Relaxed structures: RhSb on amorphous HfO2

The learned potential PET-MAD made the oxide and the electrode by melting and quenching. DFT then relaxed the atoms toward forces of 0.1 eV/Å.

A periodic stack of oxide and electrode (Hf42O84Rh29Sb28), relaxed in r2SCAN:
183
Lattice="10.5 0 0 0 10.5 0 0 0 27.2882" pbc="T T T"
O 4.065 4.031 0.005
O 10.249 0.355 0.07
Hf 3.435 2.043 0.106
O 2.158 6.152 0.291
O 9.094 3.569 0.386
Hf 7.103 3.032 0.5
Hf 6.017 10.491 0.46
Hf 6.457 7.133 0.646
O 2.016 8.71 0.753
O 4.864 8.793 0.763
O 7.551 9.025 0.889
O 4.62 6.344 0.967
O 5.339 1.936 1.216
O 10.459 5.51 1.301
O 10.129 8.383 1.261
Hf 0.441 3.558 1.425
O 2.741 0.765 1.509
Hf 0.768 10.178 1.649
O 8.059 6.338 1.733
Hf 1.123 7.071 1.904
O 2.473 3.398 1.982
O 6.178 4.216 2.076
Hf 4.205 4.671 2.079
O 0.431 1.754 2.327
O 7.82 2.401 2.484
O 6.037 10.453 2.523
Hf 8.493 8.373 2.663
O 9.398 10.272 2.759
O 2.941 7.836 2.93
O 6.257 7.771 2.877
Hf 4.688 8.993 3.028
Hf 7.846 4.641 3.274
Hf 2.599 1.69 3.379
Hf 6.043 1.847 3.416
O 1.682 5.671 3.44
O 9.771 3.809 3.53
O 4.278 2.994 3.624
O 10.103 7.479 3.61
Hf 9.325 1.517 3.719
O 1.54 10.324 3.686
O 4.523 5.638 3.811
O 4.254 0.483 4.199
O 7.931 6.155 4.546
O 7.915 8.854 4.534
O 6.645 3.7 4.563
O 7.476 1.056 4.677
Hf 3.014 6.859 4.722
O 1.477 2.524 4.765
Hf 0.99 4.44 4.882
O 4.576 8.257 4.964
Hf 4.787 4.205 5.409
Hf 6.414 7.255 5.363
O 9.859 0.716 5.484
O 1.47 7.862 5.505
Hf 9.568 7.196 5.584
Hf 1.028 9.854 5.589
O 2.794 4.978 5.695
O 10.31 5.438 6.061
Hf 8.098 10.042 6.072
Hf 4.468 0.491 6.274
O 4.734 2.406 6.279
O 5.488 5.817 6.313
O 9.895 8.985 6.508
O 6.169 10.084 6.636
O 2.584 10.449 6.562
O 7.768 7.716 6.683
Sb 3.948 1.304 9.307
Sb 0.857 9.781 9.381
Sb 1.817 4.997 9.485
Sb 3.522 8.183 9.487
Sb 5.284 4.554 9.609
Sb 7.702 10.317 9.753
Rh 1.056 7.304 10.346
Sb 8.883 7.51 10.391
Rh 5.242 10.034 10.602
Rh 3.237 3.264 10.825
Sb 8.284 3.938 10.785
Rh 2.168 0.73 11.047
Rh 3.709 6.008 11.046
Sb 0.432 2.522 11.27
Rh 6.703 6.215 11.386
Rh 10.311 9.509 11.698
Rh 8.681 1.203 11.788
Rh 2.763 8.699 12.029
Rh 5.626 3.854 12.116
Rh 7.503 9.06 12.079
Sb 6.132 1.349 12.208
Rh 1.287 4.901 12.175
Sb 5.141 7.956 12.264
Rh 9.117 5.932 12.519
Sb 0.754 7.349 12.95
Rh 8.039 3.385 13.381
Sb 3.516 4.518 13.433
Sb 2.982 0.25 13.502
Rh 1.533 2.426 13.723
Sb 10.007 0.478 13.967
Sb 6.973 5.624 13.957
Rh 4.51 2.125 14.217
Sb 10.259 4.285 14.35
Rh 9.192 8.428 14.282
Rh 4.196 8.665 14.615
Sb 6.711 9.183 14.673
Rh 1.427 9.082 14.82
Sb 6.912 2.061 15.246
Rh 4.747 6.011 15.269
Rh 0.05 6.55 15.707
Rh 8.387 0.075 16.132
Sb 2.527 6.927 16.133
Rh 7.305 7.097 16.11
Sb 2.482 2.839 16.216
Rh 0.646 0.969 16.338
Rh 7.778 4.241 16.258
Rh 5.354 0.322 16.441
Rh 5 3.386 16.582
Rh 0.147 3.874 16.817
Sb 10.261 8.949 16.962
Sb 2.91 10.046 16.956
Rh 4.737 8.008 17.139
Sb 8.941 2.151 17.691
Sb 5.821 5.569 17.716
Sb 9.172 5.873 17.795
Sb 6.952 9.121 17.931
Sb 5.855 1.913 18.42
O 3.396 1.192 20.329
O 0.446 6.375 20.394
O 7.827 4.721 20.466
O 8.175 8.089 20.769
Hf 8.968 6.331 20.916
O 6.122 10.226 21.058
Hf 1.978 2.269 21.162
O 2.384 4.182 21.296
O 0.089 1.954 21.404
Hf 4.775 0.913 21.757
O 5.233 3.081 21.862
Hf 1.556 6.055 21.972
Hf 6.96 4.234 22.147
Hf 7.519 9.313 22.165
O 9.569 9.973 22.243
O 3.635 6.153 22.428
O 7.592 6.075 22.6
O 10.114 6.105 22.707
O 3.704 9.793 22.729
O 2.92 2.021 22.88
O 7.544 0.821 23.044
Hf 9.526 1.394 22.975
O 8.522 3.336 22.952
Hf 3.76 4.094 22.994
O 1.737 7.868 22.995
O 5.924 8.154 23.24
Hf 3.888 7.886 23.508
Hf 0.123 8.916 23.667
O 5.17 1.099 23.835
O 1.607 4.822 23.758
O 5.597 4.892 23.76
O 8.543 8.393 23.867
O 0.954 0.27 23.992
Hf 9.862 4.622 24.032
O 10.482 2.731 24.388
Hf 7.242 7.023 24.431
Hf 3.432 0.367 24.5
Hf 6.851 1.085 24.996
O 3.617 3.652 24.968
O 8.26 5.269 25.033
O 9.039 0.622 25.058
O 3.51 8.951 25.247
O 3.366 6.373 25.29
O 10.491 8.727 25.593
Hf 0.418 1.354 25.738
O 6.443 2.999 25.782
Hf 5.334 4.758 25.752
Hf 2.112 4.888 25.836
O 0.123 5.315 25.832
O 6.839 9.726 25.776
O 5.732 6.88 25.889
O 2.327 0.963 26.064
O 4.742 0.819 26.302
O 8.206 7.394 26.437
Hf 8.853 9.435 26.492
O 1.349 3.069 26.923
Hf 3.418 7.702 26.985
Hf 8.99 5.611 27.06
O 7.564 1.15 27.166
O 6.908 5.072 27.169

A periodic stack of oxide and electrode (Hf42O84Rh29Sb28), relaxed in r2SCAN:
183
Lattice="10.5 0 0 0 10.5 0 0 0 26.6941" pbc="T T T"
O 5.101 9.594 0.003
O 5.644 3.942 0.144
Hf 1.193 4.425 0.105
O 1.002 9.412 0.152
O 7.111 5.899 0.455
Hf 1.406 0.856 0.59
Hf 4.947 5.915 0.642
O 9.617 7.629 0.562
O 3.383 7.653 0.616
O 9.685 0.805 0.67
O 7.684 9.49 0.653
Hf 1.285 7.533 1.024
Hf 8.054 4.151 1.058
Hf 4.092 2.948 1.156
O 5.739 1.451 1.268
Hf 7.723 7.635 1.332
O 2.112 3.305 1.659
O 9.932 3.52 1.876
O 1.042 5.69 1.866
Hf 4.406 9.159 1.943
O 2.739 10.221 1.861
O 5.734 7.478 2.04
O 4.373 4.811 2.206
O 0.921 1.05 2.558
O 7.729 2.734 2.58
Hf 9.454 1.456 2.672
O 0.516 8.405 2.732
O 7.548 5.304 2.869
O 4.327 2.417 3.095
O 8.318 7.844 3.231
O 7.93 0.292 3.285
Hf 6.198 1.551 3.319
Hf 0.926 4.096 3.304
O 5.164 10.253 3.408
O 3.327 8.377 3.547
Hf 1.574 9.898 3.656
Hf 4.032 4.181 4.163
Hf 6.65 6.793 4.24
O 9.912 2.759 4.308
O 10.027 5.31 4.297
O 2.344 5.425 4.26
Hf 10.125 7.305 4.28
O 2.2 2.989 4.526
Hf 8.229 4.136 4.47
O 10.177 0.172 4.559
O 6.186 3.33 4.584
O 4.828 6.07 4.626
O 2.838 0.235 5.019
Hf 3.062 7.171 5.091
O 1.284 8.104 5.118
Hf 8.144 9.732 5.11
O 6.405 8.607 5.162
O 6.452 0.792 5.337
O 7.545 5.672 5.5
Hf 4.763 9.944 5.469
O 9.112 8.114 5.673
Hf 9.792 1.634 6.087
Hf 2.741 1.923 6.127
O 4.202 3.397 6.094
O 8.152 2.907 6.214
O 3.953 8.395 6.379
Hf 6.03 2.48 6.501
O 8.645 0.219 6.74
O 4.505 0.996 6.843
O 1.002 1.861 7.023
Sb 4.252 5.417 7.873
Sb 1.276 7.811 8.672
Rh 6.149 3.792 8.861
Sb 4.793 8.57 9.297
Rh 3.424 3.694 9.575
Sb 0.872 4.575 9.697
Sb 8.429 2.989 9.941
Rh 5.662 6.216 9.904
Rh 2.879 6.357 10.151
Sb 3.207 1.171 10.315
Sb 6.966 0.127 10.46
Rh 2.515 9.159 10.504
Sb 8.13 6.696 10.606
Rh 5.483 2.22 10.809
Rh 0.152 6.96 10.894
Sb 10.366 9.626 11.267
Rh 6.318 8.353 11.548
Rh 7.062 4.456 11.638
Rh 9.023 1.265 11.802
Sb 4.439 4.714 11.751
Rh 1.964 3.659 11.945
Rh 9.799 4.351 11.909
Rh 1.601 0.791 12.26
Sb 3.841 7.914 12.411
Rh 4.626 10.464 12.355
Rh 8.924 8.058 12.874
Sb 6.682 2.208 13.091
Rh 1.371 8.294 13.064
Rh 3.978 2.498 13.322
Sb 0.982 5.79 13.312
Rh 5.551 6.337 13.522
Sb 0.066 2.358 13.623
Sb 8.085 5.644 13.742
Sb 6.822 9.575 13.781
Sb 2.993 0.341 14.398
Rh 8.413 0.97 14.663
Rh 1.969 3.9 14.728
Rh 0.381 10.143 14.69
Sb 4.465 4.471 14.93
Rh 4.568 8.688 14.988
Rh 10.159 7.344 15.16
Rh 9.86 4.555 15.331
Rh 7.345 7.637 15.379
Rh 5.844 2.18 15.665
Sb 1.957 8.213 15.795
Rh 6.802 5.017 16.074
Rh 0.257 2.025 16.27
Rh 3.136 2.036 16.433
Sb 8.942 9.541 16.404
Sb 8.139 2.825 16.559
Sb 4.99 0.076 16.871
Sb 5.391 7.15 16.948
Sb 8.956 6.17 17.224
Sb 1.549 4.163 17.268
Sb 1.568 0.256 17.509
Sb 5.065 3.504 17.753
Sb 9.801 2.84 18.743
O 1.696 0.321 19.719
O 3.93 5.296 19.917
O 1.413 7.15 19.876
O 4.49 1.862 20.202
Hf 2.071 5.293 20.29
O 9.478 8.715 20.341
Hf 1.063 8.993 20.582
O 1.751 3.233 20.757
O 8.129 1.456 20.943
O 5.145 7.82 20.924
Hf 2.783 1.454 21.074
O 6.528 3.926 21.092
Hf 5.465 5.837 21.062
Hf 6.177 1.854 21.427
O 9.983 4.901 21.44
O 6.432 10.255 21.493
Hf 8.588 10.078 21.56
O 7.443 6.18 21.732
Hf 9.454 6.974 21.721
O 2.689 9.678 21.779
Hf 4.767 9.349 22.058
O 0.03 10.306 22.163
O 2.263 5.303 22.284
O 0.661 7.861 22.277
Hf 8.103 4.243 22.465
O 4.424 1.038 22.559
Hf 0.927 3.74 22.721
O 8.153 8.397 22.664
O 4.886 5.934 22.886
O 2.023 2.014 23.008
O 6.993 2.576 23.197
O 9.623 3.086 23.505
O 9.224 6.027 23.509
Hf 1.169 9.367 23.678
Hf 6.828 7.074 23.766
O 5.421 8.663 23.803
O 7.081 4.984 24.126
O 4.248 3.584 24.231
Hf 3.245 5.537 24.225
O 2.647 7.526 24.231
Hf 3.517 1.605 24.391
O 1.504 4.418 24.512
O 2.977 10.098 24.566
O 10.314 8.339 24.702
O 0.257 0.366 24.893
Hf 6.137 3.371 24.886
O 8.21 0.318 25.111
O 5.459 1.395 25.061
Hf 9.512 1.985 25.222
Hf 4.013 8.467 25.347
Hf 9.598 6.495 25.391
O 4.994 6.624 25.353
O 7.845 7.635 25.361
O 1.024 6.408 26.075
Hf 9.483 9.535 26.129
O 0.652 2.541 26.205
O 7.75 2.626 26.21
O 9.501 4.71 26.345
Hf 6.596 0.499 26.437
O 3.14 1.703 26.446
O 3.239 4.898 26.431

A periodic stack of oxide and electrode (Hf42O84Rh29Sb28), relaxed in r2SCAN:
183
Lattice="10.5 0 0 0 10.5 0 0 0 27.0874" pbc="T T T"
Hf 3.691 8.671 0.029
Hf 6.14 1.229 0.067
Hf 8.778 9.096 0.202
O 2.458 10.385 0.418
Hf 6.138 6.295 0.601
O 10.298 7.792 0.557
O 4.987 10.147 0.841
O 2.652 2.479 0.903
O 2.466 5.082 0.912
O 7.623 0.262 1.135
O 2.244 7.629 1.236
O 7.305 8.022 1.172
O 10.423 4.8 1.266
O 0.187 1.919 1.406
O 7.715 5.172 1.395
O 4.737 7.652 1.569
O 5.248 2.146 1.688
O 9.88 9.85 1.878
Hf 3.509 0.766 2.099
O 5.107 5.227 2.095
Hf 1.434 3.579 2.176
Hf 9.103 1.139 2.521
O 7.985 2.859 2.534
Hf 3.378 6.32 2.487
Hf 0.644 8.38 2.498
Hf 6.324 9.272 2.498
Hf 6.14 3.637 2.84
O 2.092 9.915 2.872
Hf 8.951 5.205 3.251
O 9.449 7.145 3.272
O 4.782 10.272 3.418
O 2.781 4.441 3.504
O 1.498 6.685 3.491
O 2.61 1.848 3.62
O 10.416 3.623 3.586
O 7.712 10.412 3.599
O 7.031 5.182 3.967
O 6.211 8.129 4.107
O 3.92 6.967 4.305
O 9.97 1.077 4.413
O 5.31 3.003 4.546
O 0.351 9.033 4.484
Hf 1.581 0.158 4.704
O 9.459 5.364 5.219
Hf 3.163 3.155 5.324
Hf 2.236 6.094 5.304
Hf 9.833 7.453 5.333
Hf 5.621 6.196 5.366
Hf 5.001 9.36 5.364
Hf 8.217 0.153 5.483
Hf 10.305 3.1 5.509
O 3.106 9.901 5.661
O 8.263 2.345 5.784
O 1.48 4.302 5.823
O 1.445 1.896 5.882
O 3.935 5.059 5.889
O 6.287 0.292 5.978
O 8.58 8.788 6.053
Hf 6.381 2.896 6.358
O 0.988 7.144 6.368
O 5.332 7.746 6.534
O 6.493 4.788 6.592
O 4.341 2.514 6.938
Sb 9.057 0.219 8.491
Sb 9.306 3.71 8.526
Sb 4.793 2.39 8.996
Sb 3.412 8.844 9.028
Rh 7.327 2.107 9.149
Sb 6.579 6.42 9.288
Rh 8.009 8.556 9.619
Sb 1.61 5.093 9.76
Sb 1.144 1.099 9.948
Rh 8.784 5.551 10.249
Rh 3.668 0.487 10.369
Sb 10.269 7.837 10.444
Rh 6.023 4.233 10.521
Sb 6.506 10.483 10.511
Rh 5.267 8.19 10.651
Rh 0.062 3.269 10.856
Rh 3.184 3.277 10.896
Rh 2.38 7.43 10.883
Rh 9.182 0.818 11.022
Sb 4.205 5.683 11.505
Sb 8.118 3.307 11.735
Rh 0.891 9.746 11.823
Rh 0.233 5.91 12.194
Rh 7.948 7.477 12.152
Sb 4.489 1.469 12.643
Rh 3.534 9.516 12.828
Rh 7.149 1.131 12.868
Sb 1.537 3.717 12.945
Sb 9.055 9.632 13.079
Rh 6.026 5.415 13.257
Sb 5.783 8.182 13.28
Rh 10.223 1.854 13.417
Sb 1.768 7.634 13.437
Sb 8.831 5.94 14.013
Sb 1.771 0.399 14.153
Rh 7.972 3.487 14.346
Rh 5.409 2.655 14.601
Rh 1.733 5.525 14.872
Rh 4.073 7.445 15.035
Rh 5.396 10.153 15.009
Rh 2.526 2.822 15.217
Sb 4.324 4.889 15.241
Rh 9.871 10.383 15.423
Sb 7.554 1.03 15.451
Rh 6.764 5.855 15.903
Rh 1.425 8.139 15.941
Sb 0.101 2.487 16.046
Rh 9.058 7.689 15.953
Rh 9.536 4.843 16.301
Sb 6.588 8.399 16.553
Rh 1.843 0.48 16.673
Sb 4.245 1.571 16.747
Sb 7.271 3.571 17.091
Sb 3.569 9.007 17.079
Sb 1.247 5.913 17.331
Sb 10.416 9.276 17.715
Sb 8.348 6.354 18.065
O 0.506 6.913 20.334
O 3.139 8.799 20.444
Hf 1.158 8.766 20.608
O 3.2 3.18 20.702
O 4.831 0.537 20.761
O 1.216 0.477 20.868
O 9.572 2.735 20.92
O 6.455 8.097 21.048
O 9.75 9.369 21.142
O 7.903 0.541 21.251
Hf 2.987 1.362 21.299
O 6.729 3.303 21.283
O 8.475 5.583 21.375
Hf 4.704 9.098 21.604
Hf 9.877 0.961 21.701
O 4.734 5.567 21.664
Hf 6.547 6.203 21.847
Hf 6.24 1.508 21.917
Hf 0.136 6.295 22.134
Hf 8.448 3.707 22.214
Hf 8.096 9.097 22.252
Hf 3.52 4.192 22.377
O 1.381 7.995 22.557
O 1.66 4.98 22.721
O 4.482 2.139 22.841
O 3.245 10.34 22.787
O 2.064 2.357 23.027
O 6.189 10.05 22.954
O 9.376 7.532 23.104
O 4.327 8.098 23.346
O 9.828 2.246 23.384
O 6.92 7.535 23.441
O 6.998 5.036 23.53
O 8.967 10.406 23.511
O 9.727 4.877 23.554
O 7.207 2.403 23.735
Hf 2.516 8.776 24.047
Hf 0.799 3.572 24.167
Hf 3.396 1.196 24.416
O 4.16 4.221 24.377
Hf 8.404 6.441 24.55
Hf 6.012 8.881 24.765
Hf 8.636 1.345 24.921
O 1.7 10.488 24.877
Hf 6.083 3.873 25.015
O 4.165 9.827 25.286
O 2.09 2.374 25.518
O 6.946 0.094 25.596
O 1.706 4.857 25.583
O 8.011 8.137 25.619
O 4.763 2.132 25.802
O 9.993 2.871 25.82
O 2.271 7.685 25.76
O 7.341 5.309 25.978
O 9.794 5.831 25.997
O 5.274 7.615 26.191
O 9.742 0.194 26.283
O 7.43 2.716 26.418
Hf 3.289 3.857 26.462
Hf 1.037 1.069 26.745
O 5.088 4.706 26.693
Hf 1.096 6.354 26.912
Hf 8.905 4.3 27.014
